Relaxed structures: GaP/In0.1875Al0.1875Ga0.625P on GaP(001)

Each layer is strained to the substrate's lattice, and an alloy is one quasirandom cell.

A superlattice of the two layers (Al4Ga39In5P48), relaxed in r2SCAN:
96
Lattice="7.6863 0 0 0 7.6863 0 0 0 33.1296" pbc="T T T"
Ga 3.863 3.862 0.699
Ga 7.664 3.863 0.661
Ga 3.862 7.663 0.661
Ga 7.663 7.664 0.659
P 1.912 3.846 2.013
P 1.918 7.68 2
P 5.763 7.662 2.043
P 5.772 3.863 2.057
Ga 1.918 1.918 3.367
Ga 5.766 1.917 3.38
Ga 1.917 5.765 3.376
Ga 5.766 5.766 3.419
P 0.002 1.918 4.736
P 3.838 1.92 4.733
P 3.832 5.764 4.749
P 0.008 5.765 4.753
Ga 0.002 0.002 6.1
Ga 3.838 0.002 6.099
Ga 0.002 3.838 6.1
Ga 3.838 3.839 6.1
P 1.918 0.001 7.458
P 5.766 0 7.453
P 1.919 3.84 7.462
P 5.764 3.841 7.457
Ga 1.917 1.917 8.815
Ga 5.767 1.917 8.815
Ga 1.917 5.767 8.816
Ga 5.767 5.767 8.815
P 0.002 1.919 10.178
P 3.84 1.911 10.164
P 0 5.766 10.183
P 3.841 5.773 10.169
Ga 0.003 0.003 11.545
Ga 3.839 0.003 11.542
Ga 0.004 3.839 11.54
Ga 3.839 3.839 11.5
P 1.922 0.002 12.915
P 5.764 0.01 12.897
P 1.944 3.841 12.882
P 5.743 3.833 12.863
Ga 5.749 5.75 14.212
Ga 1.94 1.938 14.266
Ga 5.748 1.938 14.255
Ga 1.94 5.749 14.257
P 7.665 5.678 15.544
P 7.682 2.013 15.581
P 3.87 5.774 15.619
P 3.851 1.912 15.657
Ga 3.864 3.86 16.982
Ga 7.659 3.864 17.014
Ga 3.872 7.668 17.028
In 7.664 7.673 17.033
P 1.937 3.942 18.308
P 5.739 3.847 18.412
P 2.024 7.587 18.44
P 5.671 0.004 18.538
In 1.957 1.963 19.828
Ga 5.721 1.961 19.845
Al 1.959 5.723 19.828
Ga 5.729 5.732 19.843
P 0.005 5.667 21.144
P 7.592 2.018 21.232
P 3.931 1.93 21.349
P 3.842 5.749 21.264
Ga 3.86 3.858 22.66
Ga 7.665 3.863 22.652
Ga 3.868 7.667 22.669
In 7.682 7.665 22.655
P 1.932 3.845 24.006
P 5.75 3.859 24.033
P 2.025 0 24.124
P 5.681 7.677 24.143
Al 1.957 1.959 25.429
Ga 5.73 1.959 25.434
Al 1.959 5.73 25.428
Ga 5.731 5.733 25.434
P 7.685 2.018 26.735
P 7.678 5.674 26.716
P 3.858 5.743 26.84
P 3.845 1.943 26.86
Ga 3.863 3.857 28.236
Ga 7.66 3.86 28.187
Ga 3.872 7.673 28.202
In 7.666 7.678 28.196
P 1.906 3.936 29.528
P 5.772 3.843 29.625
P 2.022 7.59 29.61
P 5.675 0.005 29.704
In 1.932 1.942 31.027
Ga 5.746 1.942 31.038
Al 1.934 5.743 31.019
Ga 5.747 5.748 31.028
P 3.84 5.739 32.413
P 7.684 5.763 32.382
P 3.933 1.94 32.507
P 7.59 1.921 32.475
